Relaxed surfaces of Li2SbCs (P-3m1)

Miller indices refer to the conventional cell with roughly a = 4.9 Å, c = 11.8 Å. A slab's termination, or an adsorbate's site, needn't be the most stable one. Unless it was free, the lattice is the bulk crystal's, which may come from another functional.

A (0001) slab (2 Cs, 4 Li and 2 Sb atoms), relaxed in r2SCAN+rVV10:
8
Lattice="4.8944 0 0 -2.4472 4.2386 0 0 0 25.1459" pbc="T T F"
Cs 0 2.826 8.119
Sb 2.447 1.413 10.558
Li 0 0 10.858
Li 0 2.826 11.764
Li 2.447 1.413 13.382
Li 0 0 14.288
Sb 0 2.826 14.588
Cs 2.447 1.413 17.026

A (10-11) slab (10 Cs, 20 Li and 10 Sb atoms), relaxed in r2SCAN+rVV10:
40
Lattice="4.8944 0 0 2.4472 12.4991 0 0 0 36.6317" pbc="T T F"
Cs 2.447 7.254 7.796
Li 4.895 12.427 9.352
Li 2.447 10.163 9.917
Sb 4.894 8.539 10.215
Sb 4.895 0.269 10.554
Li 4.894 10.99 11.607
Cs 4.895 5.088 11.736
Li 2.447 8.058 11.713
Cs 2.447 1.951 12.622
Li 2.447 11.403 13.073
Li 4.894 8.404 13.389
Sb 2.447 6.714 14.17
Sb 4.894 11.054 14.454
Li 2.447 9.372 15.254
Li 4.894 6.499 15.607
Cs 2.447 3.591 16.16
Cs 4.894 0.275 16.561
Li 4.894 9.74 16.957
Li 2.447 6.967 17.342
Sb 4.894 5.363 18.241
Sb 2.447 9.574 18.391
Li 4.894 7.969 19.29
Li 2.447 5.197 19.674
Cs 4.894 2.163 20.071
Cs 4.894 11.345 20.472
Li 2.447 8.437 21.025
Li 4.894 5.565 21.377
Sb 2.447 3.882 22.178
Sb 4.894 8.222 22.462
Li 2.447 6.532 23.243
Li 4.894 3.533 23.559
Cs 2.447 0.486 24.01
Li 4.894 6.878 24.919
Cs 2.447 9.849 24.896
Li 2.447 3.947 25.025
Sb 4.894 2.168 26.078
Sb 2.448 6.397 26.417
Li 4.895 4.773 26.715
Li 2.447 2.509 27.28
Cs 4.895 7.682 28.835

A (10-10) slab (6 Cs, 12 Li and 6 Sb atoms), relaxed in r2SCAN+rVV10:
24
Lattice="4.8944 0 0 0 11.7584 0 0 0 29.0959" pbc="T T F"
Li 0 1.267 8.672
Cs 2.447 8.007 8.707
Sb 2.447 2.068 9.661
Li 2.447 11.215 10.093
Cs 0 4.527 10.752
Sb 0 9.778 10.872
Li 0 0.891 11.301
Li 2.447 9.854 12.418
Li 2.447 1.936 12.491
Cs 0 7.294 13.685
Sb 0 2.113 13.904
Li 0 10.969 13.878
Li 2.447 0.789 15.218
Sb 2.447 9.646 15.192
Cs 2.447 4.464 15.411
Li 0 9.823 16.605
Li 0 1.904 16.678
Li 2.447 10.867 17.795
Sb 2.447 1.98 18.224
Cs 2.447 7.232 18.344
Li 0 0.543 19.002
Sb 0 9.69 19.435
Cs 0 3.751 20.389
Li 2.447 10.491 20.424

A (01-11) slab (10 Cs, 20 Li and 10 Sb atoms), relaxed in r2SCAN+rVV10:
40
Lattice="4.8944 0 0 -2.4472 12.4991 0 0 0 37.477" pbc="T T F"
Li 0 1.249 8.667
Sb 2.447 2.017 9.454
Cs 0 4.85 9.558
Cs 0 10.248 9.683
Li 2.447 0.241 11.447
Li 0 1.678 11.367
Li 2.447 3.18 12.127
Sb 2.447 11.404 12.303
Sb 0 3.813 13.303
Cs 2.447 6.687 13.683
Li 0 11.777 13.762
Li 0 1.139 14.395
Li 2.447 3.162 15.088
Cs 2.447 10.244 15.836
Li 0 4.534 16.043
Sb 2.447 0.516 16.2
Sb 2.447 5.245 17.291
Li 0 1.323 17.395
Cs 0 7.909 17.858
Li 2.447 2.639 18.404
Li 0 4.548 19.073
Cs 0 11.777 19.619
Li 2.447 5.864 20.082
Sb 0 1.942 20.186
Sb 0 6.671 21.277
Li 2.447 2.653 21.434
Cs 2.447 9.442 21.641
Li 0 4.025 22.389
Li 2.447 6.048 23.082
Li 0 7.909 23.715
Cs 0.001 0.5 23.794
Sb 2.447 3.374 24.174
Sb 2.447 8.282 25.174
Li 0 4.007 25.35
Li 0 6.946 26.03
Li 2.447 5.509 26.11
Cs 0 9.438 27.794
Cs 2.448 2.337 27.919
Sb 0 5.17 28.023
Li 2.447 5.938 28.81

A (30-31) slab (18 Cs, 36 Li and 18 Sb atoms), relaxed in r2SCAN+rVV10 with the first 32 atoms held:
72
Lattice="4.8944 0 0 2.4472 35.5291 0 0 0 31.4028" pbc="T T F"
Cs 2.447 30.503 13.074
Li 2.447 9.471 13.393
Sb 4.894 21.002 13.356
Li 2.447 34.067 13.503
Li 4.894 23.8 13.692
Sb 4.894 1.336 13.839
Li 2.447 12.866 13.801
Cs 4.894 27.363 14.12
Cs 4.894 6.649 14.477
Li 2.447 21.146 14.796
Sb 4.894 32.676 14.758
Li 4.894 10.213 14.905
Li 4.894 35.474 15.095
Sb 4.894 13.01 15.242
Li 2.447 24.541 15.204
Cs 2.447 3.509 15.523
Cs 4.894 18.323 15.88
Sb 2.447 8.822 16.161
Li 2.447 32.82 16.199
Li 4.894 21.887 16.308
Li 2.447 11.619 16.497
Li 4.894 0.686 16.607
Sb 4.894 24.685 16.644
Cs 2.447 15.183 16.926
Cs 4.894 29.998 17.283
Li 4.894 8.966 17.602
Sb 2.447 20.496 17.564
Li 4.894 33.561 17.711
Li 2.447 23.294 17.9
Sb 2.447 0.83 18.047
Li 4.894 12.361 18.01
Cs 2.447 26.858 18.328
Li 4.894 1.487 8.539
Cs 4.894 31.287 8.622
Cs 2.447 7.629 9.625
Sb 2.447 1.951 9.676
Li 4.894 34.782 9.715
Li 4.894 13.068 9.921
Sb 2.447 33.278 10.517
Li 4.894 0.528 11.088
Li 2.447 10.877 11.073
Sb 2.447 13.556 11.056
Cs 2.447 19.27 11.117
Cs 4.894 4.182 11.22
Li 4.894 24.917 11.223
Sb 4.894 9.354 11.846
Li 4.894 33.275 12.033
Li 2.447 1.315 12.435
Sb 2.447 25.231 12.399
Li 4.894 12.141 12.469
Li 2.447 22.534 12.471
Cs 4.894 15.789 12.611
Cs 2.447 6.043 18.792
Li 2.447 9.691 18.934
Li 2.447 34.827 18.931
Li 4.894 20.517 18.967
Sb 2.447 32.13 19.004
Li 4.894 24.086 19.37
Sb 2.447 12.478 19.557
Cs 2.447 17.65 20.183
Li 4.894 32.444 20.179
Cs 4.894 2.562 20.286
Sb 4.894 8.276 20.347
Li 4.894 10.955 20.33
Li 2.447 21.304 20.315
Sb 2.447 24.083 20.886
Li 2.447 8.764 21.482
Sb 4.894 19.881 21.727
Li 4.894 22.579 21.687
Cs 4.894 14.203 21.778
Cs 4.894 26.074 22.781
Li 2.447 20.345 22.864

A (20-21) slab (12 Cs, 24 Li and 12 Sb atoms), relaxed in r2SCAN+rVV10 with the first 20 atoms held:
48
Lattice="4.8944 0 0 2.4472 23.8958 0 0 0 30.3735" pbc="T T F"
Cs 2.447 18.58 12.671
Li 4.894 11.852 12.894
Li 2.447 22.113 13.308
Cs 4.894 15.384 13.531
Sb 4.894 0.99 13.808
Li 2.447 9.138 13.841
Li 2.447 12.503 14.447
Sb 4.894 20.65 14.48
Cs 4.894 6.256 14.757
Li 4.894 23.424 14.98
Li 4.894 9.789 15.394
Cs 2.447 3.06 15.617
Sb 4.894 12.562 15.893
Li 2.447 20.71 15.926
Li 4.894 0.179 16.533
Sb 2.447 8.327 16.566
Cs 4.894 17.828 16.843
Li 2.447 11.1 17.066
Li 4.894 21.361 17.479
Cs 2.447 14.632 17.702
Cs 4.894 19.601 8.29
Li 4.894 1.449 8.53
Li 4.894 23.048 9.557
Sb 2.447 1.852 9.692
Cs 2.447 7.447 9.987
Sb 2.447 21.501 10.276
Li 4.894 13.087 10.499
Li 4.894 0.338 11.013
Cs 4.894 3.982 11.37
Li 2.447 10.654 11.558
Sb 2.447 13.359 11.695
Li 4.894 21.41 11.792
Sb 4.894 9.087 12.27
Li 2.447 1.049 12.406
Li 4.894 8.267 17.968
Sb 2.447 0.23 18.104
Li 4.894 11.802 18.582
Sb 2.447 19.853 18.678
Li 2.447 22.558 18.815
Cs 2.447 5.334 19.004
Li 2.447 8.979 19.361
Li 4.894 20.125 19.874
Sb 2.447 11.711 20.098
Cs 4.894 1.87 20.386
Sb 4.894 7.465 20.681
Li 4.894 10.164 20.816
Li 2.447 7.868 21.843
Cs 4.894 13.611 22.084

A (03-31) slab (18 Cs, 36 Li and 18 Sb atoms), relaxed in r2SCAN+rVV10 with the first 32 atoms held:
72
Lattice="4.8944 0 0 -2.4472 35.5291 0 0 0 32.2186" pbc="T T F"
Cs 2.447 16.869 13.482
Sb 0 2.684 13.764
Li 0 26.058 13.801
Li 2.447 13.305 13.91
Li 2.447 35.416 14.1
Sb 2.447 10.507 14.247
Li 0 22.663 14.209
Cs 2.447 31.852 14.528
Cs 2.447 5.194 14.885
Li 0 14.383 15.204
Sb 2.447 26.539 15.166
Li 2.447 1.631 15.313
Li 2.447 23.741 15.503
Li 0 10.988 15.612
Sb 0 34.362 15.649
Cs 2.447 20.177 15.931
Cs 0 29.049 16.288
Li 0 2.709 16.607
Sb 2.447 14.864 16.569
Li 0 25.485 16.716
Li 2.447 12.067 16.905
Li 2.447 34.843 17.015
Sb 0 22.687 17.052
Cs 2.447 8.503 17.334
Cs 0 17.375 17.691
Sb 2.447 3.19 17.972
Li 2.447 26.563 18.01
Li 0 13.811 18.119
Li 2.447 0.392 18.308
Li 2.447 23.169 18.417
Sb 0 11.013 18.455
Cs 0 32.357 18.736
Li 0 0.724 8.814
Cs 0 31.464 9.51
Sb 2.447 1.818 9.605
Cs 0 4.436 10.03
Li 2.447 25.395 9.968
Li 0 34.853 10.364
Cs 0 19.993 11.002
Sb 0 26.107 10.967
Li 2.447 13.811 11.244
Sb 2.447 33.635 11.333
Li 0 1.043 11.38
Li 0 23.502 11.616
Cs 2.447 28.654 11.976
Sb 0 14.372 12.338
Li 2.447 2.249 12.399
Cs 0 8.301 12.569
Sb 2.447 22.196 12.737
Li 2.447 25.057 12.664
Li 0 34.074 12.866
Li 0 11.781 13.022
Li 0 1.916 19.197
Li 2.447 15.152 19.352
Sb 0 27.03 19.481
Cs 0 5.396 19.649
Li 0 24.169 19.555
Li 2.447 11.448 19.82
Sb 2.447 34.855 19.88
Cs 0 20.572 20.243
Li 2.447 25.724 20.603
Li 0 12.654 20.839
Sb 0 15.591 20.886
Li 0 35.416 20.975
Cs 2.447 29.233 21.217
Sb 2.447 23.119 21.252
Li 2.447 14.373 21.855
Cs 0 9.261 22.188
Li 0 23.832 22.25
Sb 2.447 11.88 22.614
Cs 2.447 17.762 22.709
Li 0 12.973 23.404

A (03-31) slab (26 Cs, 52 Li and 26 Sb atoms), relaxed in r2SCAN+rVV10 with the first 32 atoms held:
104
Lattice="4.8944 0 0 -2.4472 35.5291 0 0 0 37.8298" pbc="T T F"
Cs 0 29.049 16.288
Li 0 2.709 16.607
Sb 2.447 14.864 16.569
Li 0 25.485 16.716
Li 2.447 12.067 16.905
Li 2.447 34.843 17.015
Sb 0 22.687 17.052
Cs 2.447 8.503 17.334
Cs 0 17.375 17.691
Sb 2.447 3.19 17.972
Li 2.447 26.563 18.01
Li 0 13.811 18.119
Li 2.447 0.392 18.308
Li 2.447 23.169 18.417
Sb 0 11.013 18.455
Cs 0 32.357 18.736
Cs 0 5.7 19.093
Li 2.447 14.889 19.412
Sb 0 27.045 19.375
Li 0 2.136 19.522
Li 0 24.247 19.711
Li 2.447 11.494 19.82
Sb 2.447 34.868 19.858
Cs 0 20.683 20.139
Cs 2.447 29.555 20.496
Li 2.447 3.214 20.815
Sb 0 15.37 20.778
Li 2.447 25.991 20.924
Li 0 12.572 21.114
Li 0 35.349 21.223
Sb 2.447 23.193 21.261
Cs 0 9.008 21.542
Li 0 0.391 8.862
Cs 0 31.208 9.51
Sb 2.447 1.524 9.611
Cs 0 4.162 9.947
Li 2.447 25.554 9.996
Li 0 34.572 10.403
Cs 0 20.252 10.803
Sb 0 26.253 10.991
Li 0 0.81 11.411
Li 2.447 13.572 11.421
Sb 2.447 33.365 11.39
Li 0 23.659 11.701
Cs 2.447 28.79 12.043
Cs 0 8.42 12.33
Li 2.447 2.087 12.377
Sb 0 14.365 12.377
Sb 2.447 22.284 12.723
Li 2.447 25.171 12.694
Li 0 33.878 12.906
Li 0 11.815 13.137
Cs 2.447 16.939 13.241
Sb 0 2.594 13.728
Li 0 26.234 13.832
Li 2.447 13.379 14.11
Sb 2.447 10.489 14.164
Li 0 22.566 14.236
Li 2.447 35.323 14.189
Cs 2.447 5.177 14.74
Cs 2.447 31.73 14.683
Li 0 14.498 15.215
Sb 2.447 26.582 15.205
Li 2.447 1.607 15.275
Li 2.447 23.775 15.514
Li 0 10.816 15.669
Sb 0 34.321 15.659
Cs 2.447 20.168 15.816
Cs 2.447 17.89 22.014
Sb 0 3.737 22.17
Li 0 27.241 22.16
Li 2.447 14.282 22.315
Li 0 0.922 22.555
Sb 2.447 11.475 22.625
Li 0 23.56 22.615
Cs 2.447 6.327 23.147
Cs 2.447 32.88 23.089
Li 2.447 2.734 23.641
Li 0 15.492 23.594
Li 2.447 24.678 23.72
Sb 2.447 27.568 23.666
Li 0 11.823 23.998
Sb 0 35.464 24.101
Cs 2.447 21.118 24.588
Li 0 26.242 24.693
Li 0 4.18 24.924
Li 2.447 12.887 25.136
Sb 2.447 15.773 25.107
Li 0 0.441 25.453
Sb 0 23.692 25.452
Cs 0 29.638 25.5
Cs 2.447 9.268 25.787
Li 0 14.399 26.128
Li 2.447 1.718 26.419
Sb 2.447 4.693 26.44
Li 2.447 24.486 26.409
Sb 0 11.805 26.838
Cs 0 17.806 27.027
Li 0 3.485 27.427
Li 2.447 12.503 27.833
Cs 0 33.895 27.883
Sb 0 1.005 28.218
Cs 0 6.849 28.32
Li 2.447 2.137 28.967

A (02-21) slab (12 Cs, 24 Li and 12 Sb atoms), relaxed in r2SCAN+rVV10 with the first 20 atoms held:
48
Lattice="4.8944 0 0 -2.4472 23.8958 0 0 0 31.5865" pbc="T T F"
Li 2.447 13.606 13.219
Sb 0 2.995 13.696
Sb 2.447 10.833 13.719
Li 0 0.222 14.196
Li 0 14.758 14.447
Cs 2.447 5.567 14.668
Cs 2.447 20.585 14.833
Li 0 11.393 15.054
Li 2.447 2.034 15.305
Sb 2.447 15.319 15.782
Sb 0 23.157 15.805
Li 2.447 12.546 16.282
Li 0 3.186 16.533
Cs 0 17.89 16.754
Cs 2.447 9.013 16.918
Li 2.447 23.717 17.139
Li 0 14.358 17.391
Sb 2.447 3.747 17.867
Sb 0 11.585 17.89
Li 2.447 0.974 18.367
Li 0 0.712 8.896
Sb 2.447 1.88 9.598
Cs 0 19.942 9.799
Cs 0 4.517 9.85
Li 2.447 13.974 10.527
Li 0 23.342 10.513
Li 0 1.225 11.421
Sb 2.447 22.178 11.528
Sb 0 14.606 11.578
Cs 0 8.539 12.166
Li 2.447 2.483 12.36
Li 0 12.052 12.412
Cs 2.447 17.233 12.482
Li 0 22.696 13.047
Li 2.447 15.779 18.539
Cs 0 21.242 19.105
Li 0 2.528 19.174
Li 2.447 12.096 19.227
Cs 0 6.04 19.42
Sb 2.447 23.869 20.008
Sb 0 16.298 20.059
Li 0 13.355 20.166
Li 2.447 0.605 21.06
Li 2.447 15.133 21.074
Cs 0 10.063 21.736
Cs 2.447 18.533 21.788
Sb 2.447 12.699 21.988
Li 0 13.867 22.691

A (02-21) slab (18 Cs, 36 Li and 18 Sb atoms), relaxed in r2SCAN+rVV10 with the first 20 atoms held:
72
Lattice="4.8944 0 0 -2.4472 23.8958 0 0 0 37.8437" pbc="T T F"
Li 0 3.186 16.533
Cs 0 17.89 16.754
Cs 2.447 9.013 16.918
Li 2.447 23.717 17.139
Li 0 14.358 17.391
Sb 2.447 3.747 17.867
Sb 0 11.585 17.89
Li 2.447 0.974 18.367
Li 2.447 15.51 18.619
Cs 0 6.318 18.84
Cs 0 21.337 19.004
Li 2.447 12.145 19.225
Li 0 2.786 19.476
Sb 0 0.013 19.976
Sb 0 16.071 19.953
Li 0 13.297 20.453
Li 2.447 3.938 20.704
Cs 2.447 18.642 20.925
Cs 0 9.765 21.09
Li 2.447 0.573 21.311
Li 0 0.454 8.913
Sb 2.447 1.598 9.62
Cs 0 4.256 9.835
Cs 0 19.645 9.86
Li 0 23.059 10.551
Li 2.447 14.03 10.676
Li 0 0.972 11.453
Sb 0 14.778 11.634
Sb 2.447 21.902 11.615
Cs 0 8.793 11.885
Li 2.447 2.297 12.354
Li 0 12.241 12.519
Cs 2.447 17.378 12.528
Li 0 22.499 13.095
Li 2.447 13.811 13.397
Sb 2.447 10.928 13.637
Sb 0 2.884 13.671
Li 0 0.118 14.287
Cs 2.447 5.527 14.51
Li 0 14.937 14.47
Cs 2.447 20.464 14.999
Li 0 11.28 15.112
Li 2.447 1.997 15.273
Sb 2.447 15.368 15.818
Sb 0 23.107 15.819
Li 2.447 12.582 16.295
Li 2.447 15.073 21.549
Sb 0 4.548 22.025
Sb 2.447 12.287 22.026
Li 0 1.762 22.571
Li 0 16.375 22.732
Cs 2.447 7.191 22.844
Cs 2.447 22.128 23.333
Li 0 12.718 23.374
Li 2.447 3.641 23.557
Sb 2.447 0.875 24.173
Sb 2.447 16.727 24.207
Li 2.447 13.844 24.447
Li 0 5.156 24.749
Cs 2.447 10.277 25.315
Li 0 15.414 25.324
Li 0 1.462 25.489
Cs 0 18.862 25.959
Sb 2.447 5.753 26.228
Sb 0 12.877 26.21
Li 2.447 2.787 26.39
Li 2.447 13.625 27.168
Li 0 4.597 27.293
Cs 0 8.01 27.983
Cs 0 23.399 28.009
Sb 0 2.162 28.224
Li 2.447 3.305 28.931

A (01-12) slab (8 Cs, 16 Li and 8 Sb atoms), relaxed in r2SCAN+rVV10 with the first 12 atoms held:
32
Lattice="4.8944 0 0 0 14.4957 0 0 0 32.1327" pbc="T T F"
Li 2.447 1.092 13.628
Li 0 2.662 14.238
Li 2.447 4.775 14.456
Li 0 6.344 15.067
Cs 0 10.165 15.795
Sb 2.447 7.426 16.028
Sb 2.447 2.489 16.104
Cs 0 14.246 16.337
Li 0 3.571 17.066
Li 2.447 5.14 17.676
Li 0 7.254 17.895
Li 2.447 8.823 18.505
Cs 0 5.174 8.59
Li 0 1.356 8.71
Sb 2.447 2.514 9.174
Li 2.447 0.636 11.006
Li 0 2.503 11.138
Li 2.447 3.996 11.57
Cs 2.447 11.857 12.002
Cs 2.447 7.676 12.289
Sb 0 0 12.569
Sb 0 4.972 12.601
Sb 0 4.943 19.532
Sb 0 9.915 19.563
Cs 2.447 2.24 19.844
Cs 2.447 12.554 20.13
Li 2.447 5.919 20.563
Li 0 7.413 20.994
Li 2.447 9.28 21.126
Sb 2.447 7.401 22.959
Li 0 8.56 23.423
Cs 0 4.742 23.543

A (01-12) slab (12 Cs, 24 Li and 12 Sb atoms), relaxed in r2SCAN+rVV10 with the first 12 atoms held:
48
Lattice="4.8944 0 0 0 14.4957 0 0 0 39.0092" pbc="T T F"
Li 0 3.571 17.066
Li 2.447 5.14 17.676
Li 0 7.254 17.895
Li 2.447 8.823 18.505
Cs 2.447 12.644 19.234
Sb 0 4.968 19.542
Sb 0 9.905 19.467
Cs 2.447 2.229 19.776
Li 2.447 6.05 20.504
Li 0 7.619 21.115
Li 2.447 9.733 21.333
Li 0 11.302 21.943
Cs 0 5.036 8.634
Li 0 1.288 8.75
Sb 2.447 2.287 9.261
Cs 2.447 12.567 10.596
Li 0 2.423 11.204
Li 2.447 0.981 11.571
Li 2.447 4.034 11.57
Cs 2.447 7.79 12.335
Sb 0 4.965 12.57
Sb 0 14.444 12.768
Li 2.447 0.682 14.074
Li 0 2.615 14.253
Li 2.447 4.768 14.453
Li 0 6.345 15.057
Cs 0 10.215 15.616
Sb 2.447 7.394 16.039
Sb 2.447 2.471 16.147
Cs 0 14.19 16.492
Cs 0 0.683 22.518
Sb 2.447 12.402 22.862
Sb 2.447 7.479 22.97
Cs 0 4.658 23.393
Li 0 8.528 23.952
Li 2.447 10.105 24.556
Li 0 12.258 24.756
Li 2.447 14.191 24.935
Sb 0 0.429 26.241
Sb 0 9.907 26.44
Cs 2.447 7.083 26.674
Li 2.447 10.839 27.439
Li 2.447 13.892 27.439
Li 0 12.45 27.805
Cs 2.447 2.306 28.413
Sb 2.447 12.586 29.748
Li 0 13.585 30.259
Cs 0 9.837 30.375

A (03-32) slab (18 Cs, 36 Li and 18 Sb atoms), relaxed in r2SCAN+rVV10 with the first 32 atoms held:
72
Lattice="4.8944 0 0 0 36.2797 0 0 0 32.2904" pbc="T T F"
Sb 0 3.289 13.612
Li 0 15.076 13.685
Cs 2.447 20.915 13.735
Li 0 26.278 13.899
Li 0 0.549 14.27
Cs 2.447 5.912 14.434
Li 0 11.751 14.484
Sb 0 23.539 14.558
Sb 2.447 15.712 14.985
Li 2.447 27.499 15.059
Cs 0 33.339 15.109
Li 2.447 2.422 15.273
Li 2.447 12.973 15.644
Cs 0 18.336 15.808
Li 2.447 24.175 15.858
Sb 2.447 35.962 15.931
Li 0 3.643 16.433
Sb 0 28.136 16.359
Cs 2.447 9.482 16.482
Li 0 14.845 16.647
Li 0 25.396 17.017
Li 0 0.319 17.232
Cs 2.447 30.759 17.182
Sb 0 12.106 17.305
Sb 2.447 4.279 17.733
Li 2.447 16.067 17.806
Cs 0 21.906 17.856
Li 2.447 27.269 18.02
Li 2.447 1.54 18.391
Cs 0 6.903 18.556
Li 2.447 12.742 18.605
Sb 2.447 24.529 18.679
Li 0 0.681 8.976
Sb 2.447 1.92 9.581
Cs 0 4.557 9.625
Cs 2.447 32.412 10.105
Li 2.447 13.384 10.19
Li 2.447 35.834 10.648
Sb 0 14.47 10.941
Cs 2.447 17.136 11.138
Li 0 26.46 11.193
Li 0 1.393 11.442
Sb 0 34.737 11.714
Cs 0 8.555 11.762
Li 0 12.033 11.88
Sb 2.447 27.146 12.22
Li 2.447 2.707 12.299
Li 2.447 13.849 12.761
Cs 0 29.835 12.937
Sb 2.447 10.978 13.093
Li 2.447 24.592 13.136
Li 2.447 35.34 13.209
Li 0 28.758 19.081
Li 0 3.226 19.155
Sb 0 16.84 19.197
Cs 2.447 34.263 19.353
Li 0 13.969 19.529
Li 0 25.111 19.992
Sb 0 0.672 20.071
Li 2.447 15.785 20.411
Cs 2.447 19.262 20.528
Sb 2.447 29.36 20.576
Li 2.447 26.425 20.849
Li 2.447 1.358 21.097
Cs 0 10.682 21.152
Sb 2.447 13.348 21.35
Li 0 28.263 21.643
Li 0 14.434 22.101
Cs 0 31.685 22.185
Cs 2.447 23.261 22.665
Sb 0 25.898 22.71
Li 2.447 27.136 23.314

A (03-32) slab (26 Cs, 52 Li and 26 Sb atoms), relaxed in r2SCAN+rVV10 with the first 32 atoms held:
104
Lattice="4.8944 0 0 0 36.2797 0 0 0 37.7855" pbc="T T F"
Li 0 3.643 16.433
Sb 0 28.136 16.359
Cs 2.447 9.482 16.482
Li 0 14.845 16.647
Li 0 25.396 17.017
Li 0 0.319 17.232
Cs 2.447 30.759 17.182
Sb 0 12.106 17.305
Sb 2.447 4.279 17.733
Li 2.447 16.067 17.806
Cs 0 21.906 17.856
Li 2.447 27.269 18.02
Li 2.447 1.54 18.391
Cs 0 6.903 18.556
Li 2.447 12.742 18.605
Sb 2.447 24.529 18.679
Sb 0 16.703 19.107
Li 0 28.49 19.18
Cs 2.447 34.329 19.23
Li 0 3.413 19.394
Li 0 13.963 19.765
Cs 2.447 19.326 19.929
Li 0 25.165 19.979
Sb 0 0.673 20.053
Sb 2.447 29.126 20.48
Li 2.447 4.634 20.554
Cs 0 10.473 20.604
Li 2.447 15.836 20.768
Li 2.447 26.386 21.139
Cs 0 31.749 21.303
Li 2.447 1.309 21.353
Sb 2.447 13.096 21.426
Li 0 0.447 9.017
Sb 2.447 1.674 9.613
Cs 0 4.326 9.615
Cs 2.447 32.169 10.163
Li 2.447 13.278 10.276
Li 2.447 35.592 10.698
Sb 0 14.434 10.944
Cs 2.447 17.079 11.11
Li 0 26.517 11.31
Li 0 1.184 11.489
Cs 0 8.65 11.563
Sb 0 34.502 11.802
Li 0 12.062 12.007
Sb 2.447 27.307 12.231
Li 2.447 2.565 12.294
Li 2.447 13.854 12.815
Cs 2.447 21.387 12.821
Cs 0 29.965 12.964
Sb 2.447 10.946 13.112
Li 2.447 24.837 13.276
Li 2.447 35.179 13.259
Sb 0 3.214 13.582
Li 0 15.15 13.683
Li 0 26.45 14.041
Cs 2.447 5.894 14.31
Li 0 0.482 14.365
Sb 0 23.585 14.468
Li 0 11.54 14.585
Sb 2.447 15.732 14.984
Li 2.447 27.647 15.055
Li 2.447 2.401 15.231
Cs 0 33.235 15.252
Li 2.447 13.002 15.707
Cs 0 18.395 15.711
Li 2.447 24.042 15.924
Sb 2.447 35.925 15.943
Sb 0 5.307 21.843
Li 0 17.19 21.862
Cs 2.447 22.837 22.075
Li 0 28.23 22.078
Cs 2.447 7.997 22.534
Li 0 2.551 22.554
Li 0 13.584 22.731
Sb 0 25.5 22.802
Li 2.447 29.691 23.2
Sb 2.447 17.647 23.318
Li 2.447 4.47 23.42
Cs 0 35.338 23.475
Li 2.447 14.782 23.745
Li 2.447 26.082 24.103
Sb 2.447 1.738 24.204
Li 0 6.052 24.526
Li 0 16.395 24.509
Sb 0 30.285 24.673
Cs 2.447 11.267 24.821
Cs 0 19.845 24.964
Li 0 27.378 24.97
Li 0 2.387 25.491
Sb 0 13.924 25.554
Li 2.447 29.17 25.779
Sb 2.447 6.73 25.983
Cs 2.447 32.582 26.222
Li 2.447 3.768 26.297
Li 2.447 14.715 26.476
Cs 0 24.152 26.676
Sb 2.447 26.798 26.842
Li 0 5.639 27.088
Li 0 27.953 27.509
Cs 0 9.062 27.623
Cs 2.447 0.626 28.171
Sb 0 3.278 28.172
Li 2.447 4.505 28.769

A (30-32) slab (18 Cs, 36 Li and 18 Sb atoms), relaxed in r2SCAN+rVV10 with the first 32 atoms held:
72
Lattice="4.8944 0 0 0 36.2797 0 0 0 30.7922" pbc="T T F"
Sb 0 8.804 12.862
Li 0 21.204 12.936
Cs 2.447 27.458 12.986
Li 0 34.188 13.15
Li 0 11.544 13.521
Cs 2.447 18.274 13.685
Li 0 24.528 13.735
Sb 0 0.648 13.808
Sb 2.447 32.661 14.236
Li 2.447 8.78 14.31
Cs 0 15.034 14.36
Li 2.447 21.764 14.524
Li 2.447 35.4 14.895
Cs 0 5.851 15.059
Li 2.447 12.105 15.109
Sb 2.447 24.504 15.182
Sb 0 20.237 15.61
Cs 2.447 2.611 15.733
Li 0 32.636 15.684
Li 0 9.341 15.898
Li 0 22.977 16.268
Cs 2.447 29.707 16.433
Li 0 35.961 16.482
Sb 0 12.081 16.556
Sb 2.447 7.814 16.984
Li 2.447 20.213 17.057
Cs 0 26.467 17.107
Li 2.447 33.197 17.271
Li 2.447 10.554 17.642
Cs 0 17.284 17.806
Li 2.447 23.538 17.856
Sb 2.447 35.937 17.93
Cs 2.447 32.22 7.832
Li 0 1.474 8.589
Cs 0 19.402 9.431
Li 2.447 35.427 9.494
Sb 2.447 1.828 9.768
Li 2.447 25.198 9.914
Sb 0 33.836 10.053
Cs 2.447 7.308 10.442
Li 0 22.861 10.748
Li 0 0.219 10.996
Sb 0 25.541 11.082
Li 0 12.931 11.195
Sb 2.447 21.297 11.422
Cs 0 3.809 11.6
Li 2.447 33.612 11.593
Cs 0 30.688 12.084
Li 2.447 10.424 12.152
Li 2.447 23.955 12.323
Li 2.447 0.816 12.424
Sb 2.447 13.115 12.393
Li 0 7.645 18.368
Sb 0 31.626 18.399
Li 0 20.787 18.469
Li 0 34.318 18.64
Cs 2.447 14.053 18.708
Cs 2.447 4.653 19.192
Li 0 11.13 19.199
Sb 0 23.444 19.37
Li 2.447 31.81 19.598
Sb 2.447 19.2 19.71
Li 2.447 8.243 19.796
Li 2.447 21.88 20.045
Cs 0 1.154 20.35
Sb 2.447 10.905 20.739
Li 0 19.544 20.879
Sb 0 6.634 21.025
Li 0 9.314 21.299
Cs 2.447 25.339 21.362
Li 2.447 6.987 22.204
Cs 0 12.521 22.96
